Relaxed structures from a DFT study of gaseous CuH; name: copper monohydride

They can include metastable forms and fragments. An ion may have rearranged or come apart. Learned potentials proposed many of the starting structures.

The cation of CuH (1 Cu and 1 H atoms, charge +1, doublet), relaxed in ωB97X-D3(BJ):
2
pbc="F F F"
Cu 0.742 0.007 0.133
H -0.742 -0.007 -0.133

The anion of CuH (1 Cu and 1 H atoms, charge -1, doublet), relaxed in ωB97X-D3(BJ):
2
pbc="F F F"
Cu 0.775 0.008 0.139
H -0.775 -0.008 -0.139
